Relaxed structures from a DFT study of these cases:
- 1-hexene adsorbed on methylated amorphous SiO2 (a model of SiOCH), with 2.8 Si-CH3 and 1.4 OH per nm²
- the reaction O-H* + BuCHCH2 → O-(BuCHCH2·H)* (BuCHCH2 = 1-hexene) on methylated amorphous SiO2 (a model of SiOCH), with 2.8 Si-CH3 and 1.4 OH per nm²
- the reaction BuCHCH2 → C6H12(CH3)* (in which the surface's Si-C bond parts, with what it took from the surface in brackets; BuCHCH2 = 1-hexene) on methylated amorphous SiO2 (a model of SiOCH), with 2.8 Si-CH3 and 1.4 OH per nm²

They can include metastable forms and reference structures, such as a clean host or a free molecule. Learned potentials proposed many of the starting structures, and made any amorphous part.

A slab (C10H32O56Si29), relaxed in r2SCAN+rVV10 with the first 34 atoms held:
127
Lattice="12.0481 0 0 -0.1842 12.0409 0 0 0 32.5" pbc="T T F"
H 6.495 8.504 6
H 1.397 2.37 6.221
H 5.891 4.253 6.189
H 11.44 11.547 6.236
O 0.269 11.59 6.618
O 0.771 2.226 6.933
O 8.161 3.645 7.092
H 10.634 4.226 7.212
Si 6.606 3.958 7.436
Si 6.571 8.685 7.449
Si 0.771 0.764 7.654
O 7.192 10.182 7.744
H 2.94 4.14 7.884
Si 9.444 3.98 8.027
O 5.941 2.668 8.148
O 7.549 7.546 8.092
O 5.076 8.57 8.086
O 2.237 0.405 8.21
O 6.488 5.182 8.481
O 9.145 0.083 8.704
O 11.695 0.874 8.784
O 9.067 5.368 8.81
O 3.884 10.753 8.875
O 9.703 2.679 8.951
Si 7.654 6.183 8.968
Si 7.948 10.878 9
Si 3.326 0.06 9.346
Si 10.2 1.178 9.301
Si 4.285 9.267 9.312
O 8.806 9.659 9.647
O 2.968 8.441 9.835
O 6.863 11.426 10.101
O 5.329 9.28 10.562
O 2.308 11.819 10.685
Si 3.01 4.301 9.334
O 2.998 5.894 9.492
O 4.475 1.164 9.664
Si 5.369 2.516 9.675
O 4.38 3.744 9.99
O 1.791 3.605 10.151
O 7.302 6.467 10.515
Si 2.841 7.032 10.597
O 6.533 2.63 10.828
O 10.326 1.079 10.902
Si 9.215 9.471 11.203
O 1.404 6.817 11.323
O 10.711 9.991 11.416
O 11.723 3.252 11.561
O 4.128 7.044 11.599
Si 1.293 3.324 11.668
O 9.019 7.962 11.721
Si 7.107 11.463 11.714
Si 10.472 2.311 11.942
O 9.053 3.148 11.879
Si 4.967 8.412 11.924
Si 7.589 2.41 12.048
Si 7.669 7.093 11.951
Si 2.007 0.307 12.126
O 7.941 0.845 12.062
O 8.202 10.355 12.088
O 1.972 1.94 12.205
O 0.314 11.846 12.308
O 6.409 7.974 12.518
O 1.667 4.588 12.644
Si 11.466 10.579 12.715
Si 1.15 6.136 12.783
O 5.886 11.262 12.754
O 3.981 9.27 12.871
O 7.983 5.957 13.032
O 0.361 9.356 13.184
O 2.744 11.645 13.259
O 10.767 1.77 13.424
O 11.696 6.137 13.406
O 7.121 2.745 13.567
H 9.257 3.913 13.754
O 1.931 7.17 13.784
O 10.388 11.158 13.792
Si 3.362 10.309 13.957
H 3.93 2.289 14.17
Si 1.151 8.517 14.324
H 3.353 3.946 14.352
Si 5.984 11.238 14.42
Si 10.347 0.591 14.462
O 9.225 4.323 14.629
Si 8.501 5.791 14.568
H 7.015 9.08 14.749
H 8.274 10.305 14.698
O 8.82 0.958 14.85
Si 7.436 1.834 14.924
C 3.831 3.116 14.875
O 9.671 6.879 14.929
O 2.271 9.532 14.88
O 6.268 0.715 14.954
Si 11.268 6.586 14.954
O 4.536 10.74 14.952
H 1.649 1.382 15.104
H 4.839 3.433 15.146
C 7.271 10.095 15.058
H 1.107 3.046 15.178
O 0.016 7.978 15.338
H 6.24 5.43 15.442
C 7.105 6.024 15.738
H 6.807 7.075 15.737
O 11.303 0.559 15.756
C 1.608 2.259 15.757
C 3.027 2.703 16.099
H 11.276 4.41 16.097
H 0.812 5.202 16.189
C 11.78 5.364 16.225
H 7.272 10.131 16.15
H 10.895 2.514 16.286
C 7.364 2.737 16.521
H 3.541 1.887 16.621
H 6.501 3.396 16.59
C 11.373 1.624 16.719
H 8.266 3.314 16.712
H 2.979 3.539 16.808
H 7.38 5.761 16.76
C 0.787 1.927 16.996
H 11.541 5.761 17.215
H 7.259 1.98 17.302
H 1.227 1.062 17.506
H 9.576 0.985 17.724
H 0.826 2.764 17.702
C 10.616 1.205 17.963
H 11.071 0.308 18.387
H 10.64 1.998 18.714

A slab (C4H20O56Si29), relaxed in r2SCAN+rVV10 with the first 34 atoms held:
109
Lattice="12.0481 0 0 -0.1842 12.0409 0 0 0 32.5" pbc="T T F"
H 6.495 8.504 6
H 1.397 2.37 6.221
H 5.891 4.253 6.189
H 11.44 11.547 6.236
O 0.269 11.59 6.618
O 0.771 2.226 6.933
O 8.161 3.645 7.092
H 10.634 4.226 7.212
Si 6.606 3.958 7.436
Si 6.571 8.685 7.449
Si 0.771 0.764 7.654
O 7.192 10.182 7.744
H 2.94 4.14 7.884
Si 9.444 3.98 8.027
O 5.941 2.668 8.148
O 7.549 7.546 8.092
O 5.076 8.57 8.086
O 2.237 0.405 8.21
O 6.488 5.182 8.481
O 9.145 0.083 8.704
O 11.695 0.874 8.784
O 9.067 5.368 8.81
O 3.884 10.753 8.875
O 9.703 2.679 8.951
Si 7.654 6.183 8.968
Si 7.948 10.878 9
Si 3.326 0.06 9.346
Si 10.2 1.178 9.301
Si 4.285 9.267 9.312
O 8.806 9.659 9.647
O 2.968 8.441 9.835
O 6.863 11.426 10.101
O 5.329 9.28 10.562
O 2.308 11.819 10.685
Si 3.013 4.297 9.331
O 3.006 5.891 9.47
O 4.473 1.164 9.663
Si 5.367 2.515 9.67
O 4.382 3.745 9.99
O 1.8 3.593 10.15
O 7.307 6.465 10.516
Si 2.848 7.024 10.581
O 6.538 2.63 10.808
O 10.324 1.084 10.903
Si 9.202 9.482 11.212
O 1.407 6.796 11.294
O 11.728 3.255 11.549
O 10.681 10.03 11.475
O 4.135 7.031 11.582
Si 1.3 3.314 11.667
O 9.018 7.97 11.721
Si 7.091 11.467 11.715
Si 10.469 2.325 11.933
O 9.043 3.151 11.878
Si 4.968 8.401 11.917
Si 7.577 2.414 12.038
Si 7.674 7.092 11.953
Si 2.009 0.294 12.132
O 7.929 0.848 12.063
O 8.18 10.356 12.097
O 1.969 1.928 12.217
O 0.319 11.83 12.336
O 6.407 7.965 12.518
O 1.69 4.574 12.641
O 5.862 11.262 12.743
Si 1.16 6.12 12.755
Si 11.439 10.599 12.779
O 3.971 9.247 12.865
O 8.005 5.964 13.035
O 0.279 9.348 13.278
O 2.737 11.619 13.264
O 10.766 1.8 13.419
O 11.701 6.123 13.361
O 7.065 2.762 13.537
H 9.222 3.89 13.734
O 1.935 7.169 13.744
O 10.42 11.23 13.893
Si 3.354 10.279 13.956
Si 1.136 8.475 14.346
Si 5.964 11.247 14.409
Si 10.308 0.688 14.504
O 9.172 4.274 14.62
Si 8.504 5.767 14.575
H 7.058 9.116 14.705
H 8.276 10.382 14.719
O 8.767 1.015 14.826
O 6.219 0.729 14.924
Si 7.37 1.868 14.907
Si 11.303 6.477 14.941
O 2.257 9.505 14.88
O 4.531 10.709 14.948
O 9.712 6.803 14.959
C 7.272 10.129 15.048
H 6.236 5.445 15.431
O 0.058 7.856 15.38
C 7.099 6.045 15.725
H 6.807 7.096 15.682
H 11.431 4.166 15.78
O 11.124 0.869 15.89
H 11.945 0.39 16.008
H 0.884 5.066 16.071
C 11.841 5.131 16.072
H 7.245 10.136 16.14
C 7.234 2.768 16.497
H 6.317 3.356 16.547
H 8.087 3.411 16.696
H 7.353 5.812 16.759
H 11.528 5.345 17.096
H 7.179 2.008 17.28

A slab (C10H32O56Si29), relaxed in r2SCAN+rVV10 with the first 34 atoms held:
127
Lattice="12.0481 0 0 -0.1842 12.0409 0 0 0 32.5" pbc="T T F"
H 6.495 8.504 6
H 1.397 2.37 6.221
H 5.891 4.253 6.189
H 11.44 11.547 6.236
O 0.269 11.59 6.618
O 0.771 2.226 6.933
O 8.161 3.645 7.092
H 10.634 4.226 7.212
Si 6.606 3.958 7.436
Si 6.571 8.685 7.449
Si 0.771 0.764 7.654
O 7.192 10.182 7.744
H 2.94 4.14 7.884
Si 9.444 3.98 8.027
O 5.941 2.668 8.148
O 7.549 7.546 8.092
O 5.076 8.57 8.086
O 2.237 0.405 8.21
O 6.488 5.182 8.481
O 9.145 0.083 8.704
O 11.695 0.874 8.784
O 9.067 5.368 8.81
O 3.884 10.753 8.875
O 9.703 2.679 8.951
Si 7.654 6.183 8.968
Si 7.948 10.878 9.001
Si 3.326 0.06 9.347
Si 10.2 1.178 9.301
Si 4.285 9.267 9.312
O 8.806 9.659 9.647
O 2.968 8.441 9.835
O 6.863 11.426 10.101
O 5.329 9.28 10.562
O 2.308 11.819 10.685
Si 3.01 4.295 9.333
O 2.998 5.889 9.471
O 4.474 1.165 9.665
Si 5.369 2.517 9.676
O 4.382 3.747 9.99
O 1.799 3.591 10.156
O 7.308 6.466 10.515
Si 2.851 7.023 10.582
O 6.528 2.636 10.832
O 10.319 1.081 10.903
Si 9.212 9.479 11.207
O 1.416 6.795 11.307
O 10.696 10.02 11.453
O 11.724 3.245 11.556
O 4.148 7.03 11.568
Si 1.295 3.307 11.672
O 9.033 7.965 11.715
Si 7.094 11.456 11.716
Si 10.466 2.313 11.944
O 9.039 3.139 11.907
Si 7.683 7.096 11.947
Si 4.976 8.399 11.914
Si 2.014 0.291 12.134
O 7.922 0.84 12.058
Si 7.569 2.403 12.063
O 8.197 10.357 12.095
O 1.971 1.924 12.222
O 0.325 11.822 12.328
O 6.428 7.989 12.5
O 1.679 4.567 12.65
Si 1.152 6.113 12.762
Si 11.462 10.576 12.757
O 5.873 11.241 12.754
O 3.971 9.231 12.869
O 7.998 5.961 13.026
O 0.312 9.324 13.233
O 2.742 11.61 13.264
O 10.781 1.77 13.42
H 5.53 5.413 13.447
O 11.687 6.127 13.355
O 7.072 2.724 13.578
H 9.192 3.89 13.754
O 1.93 7.147 13.765
O 10.451 11.183 13.887
Si 3.353 10.266 13.957
H 4.01 5.237 14.317
C 4.987 5.725 14.338
H 4.812 6.8 14.273
Si 1.131 8.464 14.339
Si 5.969 11.212 14.422
Si 10.331 0.64 14.49
O 9.131 4.276 14.638
Si 8.462 5.77 14.579
H 7.026 9.066 14.721
H 8.269 10.311 14.724
O 8.78 0.934 14.782
Si 7.403 1.807 14.933
Si 11.274 6.488 14.931
O 2.25 9.496 14.879
O 6.232 0.688 14.956
O 9.681 6.805 14.951
O 4.528 10.687 14.954
C 7.262 10.076 15.058
O 0.03 7.872 15.363
H 5.926 4.289 15.562
C 5.73 5.36 15.615
H 6.924 7.169 15.746
H 11.411 4.184 15.791
C 7.083 6.083 15.768
O 11.133 0.827 15.883
H 11.927 0.314 16.033
H 0.867 5.09 16.058
C 11.824 5.153 16.07
H 3.813 7.361 16.165
H 7.239 10.087 16.151
C 7.39 2.596 16.593
H 8.002 3.489 16.673
H 3.964 4.935 16.763
C 4.842 5.588 16.848
H 7.491 5.887 16.769
H 6.379 2.807 16.937
H 11.521 5.377 17.095
C 4.363 7.022 17.05
H 5.221 7.698 17.153
H 7.811 1.838 17.261
H 2.438 8.966 17.596
H 5.383 5.261 17.745
H 2.595 6.518 18.163
C 3.463 7.18 18.271
C 2.994 8.615 18.467
H 3.843 9.288 18.603
H 3.999 6.837 19.163
H 2.347 8.711 19.341
